Relaxed surfaces of TaCNbIn (P63/mmc)

Miller indices refer to the conventional cell with roughly a = 3.1 Å, c = 30.0 Å. A slab's termination, or an adsorbate's site, needn't be the most stable one. Unless it was free, the lattice is the bulk crystal's, which may come from another functional.

A (0001) slab (4 C, 4 In, 4 Nb and 4 Ta atoms), relaxed in RPBE:
16
Lattice="3.1829 0 0 -1.5914 2.7565 0 0 0 42.3917" pbc="T T F"
In 1.591 0.919 7.408
Nb 0 1.838 9.91
C 0 0 11.149
Ta 1.591 0.919 12.357
Ta 0 1.838 14.844
C 0 0 16.064
Nb 1.591 0.919 17.299
In 0 1.838 19.745
In 0 1.838 22.647
Nb 1.591 0.919 25.093
C 0 0 26.328
Ta 0 1.838 27.548
Ta 1.591 0.919 30.034
C 0 0 31.243
Nb 0 1.838 32.482
In 1.591 0.919 34.983

A (0001) slab with CO added as an adsorbate (17 C, 16 In, 16 Nb, 1 O and 16 Ta atoms), relaxed in RPBE with the first 32 atoms held:
66
Lattice="6.3658 0 0 -3.1829 5.5129 0 0 0 42.3917" pbc="T T F"
In 1.591 0.919 6.158
In 4.774 0.919 6.158
In 0 3.675 6.158
In 3.183 3.675 6.158
Nb 0 1.838 8.66
Nb 3.183 1.838 8.66
Nb -1.591 4.594 8.66
Nb 1.591 4.594 8.66
C 0 0 9.899
C 3.183 0 9.899
C -1.591 2.756 9.899
C 1.591 2.756 9.899
Ta 1.591 0.919 11.107
Ta 4.774 0.919 11.107
Ta 0 3.675 11.107
Ta 3.183 3.675 11.107
Ta 0 1.838 13.594
Ta 3.183 1.838 13.594
Ta -1.591 4.594 13.594
Ta 1.591 4.594 13.594
C 0 0 14.814
C 3.183 0 14.814
C -1.591 2.756 14.814
C 1.591 2.756 14.814
Nb 1.591 0.919 16.049
Nb 4.774 0.919 16.049
Nb 0 3.675 16.049
Nb 3.183 3.675 16.049
In 0 1.838 18.495
In 3.183 1.838 18.495
In -1.591 4.594 18.495
In 1.591 4.594 18.495
In 0 1.838 21.406
In 3.183 1.838 21.406
In -1.591 4.594 21.406
In 1.591 4.594 21.406
Nb 1.591 0.919 23.856
Nb 4.774 0.919 23.856
Nb 0 3.675 23.856
Nb 3.183 3.675 23.856
C 0 0 25.088
C 3.183 0 25.088
C -1.592 2.756 25.088
C 1.591 2.757 25.087
Ta 0 1.838 26.303
Ta 3.183 1.838 26.303
Ta -1.592 4.594 26.303
Ta 1.591 4.594 26.303
Ta 1.591 0.919 28.792
Ta 4.774 0.919 28.792
Ta 0 3.675 28.792
Ta 3.183 3.675 28.792
C 0 0 29.996
C 3.183 0 29.995
C -1.592 2.757 29.995
C 1.591 2.757 29.996
Nb 0 1.838 31.23
Nb 3.183 1.837 31.23
Nb -1.591 4.594 31.231
Nb 1.591 4.594 31.23
In 1.591 0.919 33.739
In 4.774 0.919 33.741
In 0 3.675 33.741
In 3.182 3.675 33.737
C 5.754 0.032 38.552
O 4.929 0.593 39.104

A (0001) slab with CO added as an adsorbate (17 C, 16 In, 16 Nb, 1 O and 16 Ta atoms), relaxed in RPBE with the first 32 atoms held:
66
Lattice="6.3658 0 0 -3.1829 5.5129 0 0 0 42.3917" pbc="T T F"
In 1.591 0.919 6.158
In 4.774 0.919 6.158
In 0 3.675 6.158
In 3.183 3.675 6.158
Nb 0 1.838 8.66
Nb 3.183 1.838 8.66
Nb -1.591 4.594 8.66
Nb 1.591 4.594 8.66
C 0 0 9.899
C 3.183 0 9.899
C -1.591 2.756 9.899
C 1.591 2.756 9.899
Ta 1.591 0.919 11.107
Ta 4.774 0.919 11.107
Ta 0 3.675 11.107
Ta 3.183 3.675 11.107
Ta 0 1.838 13.594
Ta 3.183 1.838 13.594
Ta -1.591 4.594 13.594
Ta 1.591 4.594 13.594
C 0 0 14.814
C 3.183 0 14.814
C -1.591 2.756 14.814
C 1.591 2.756 14.814
Nb 1.591 0.919 16.049
Nb 4.774 0.919 16.049
Nb 0 3.675 16.049
Nb 3.183 3.675 16.049
In 0 1.838 18.495
In 3.183 1.838 18.495
In -1.591 4.594 18.495
In 1.591 4.594 18.495
In 0.003 1.836 21.406
In 3.186 1.836 21.405
In -1.588 4.593 21.405
In 1.595 4.593 21.406
Nb 1.595 0.917 23.857
Nb 4.778 0.917 23.856
Nb 0.004 3.673 23.853
Nb 3.187 3.673 23.857
C -1.588 2.755 25.086
C 1.596 2.754 25.086
C -3.179 5.511 25.086
C 0.004 5.511 25.086
Ta 0.004 1.836 26.302
Ta 3.188 1.835 26.303
Ta -1.588 4.592 26.301
Ta 1.595 4.592 26.302
Ta 1.595 0.914 28.789
Ta 4.78 0.916 28.794
Ta 0 3.676 28.802
Ta 3.189 3.675 28.789
C -1.586 2.754 30.012
C 1.589 2.758 29.993
C -3.179 5.511 29.999
C 0.005 5.51 30.012
Nb 0.019 1.828 31.244
Nb 3.174 1.843 31.202
Nb 1.61 4.583 31.245
Nb -1.598 4.598 31.252
In 4.707 0.958 33.651
In -0.049 3.704 33.696
In 1.619 0.943 33.792
In 3.177 3.64 33.792
C -2.561 5.155 35.67
O -2.525 5.133 36.841
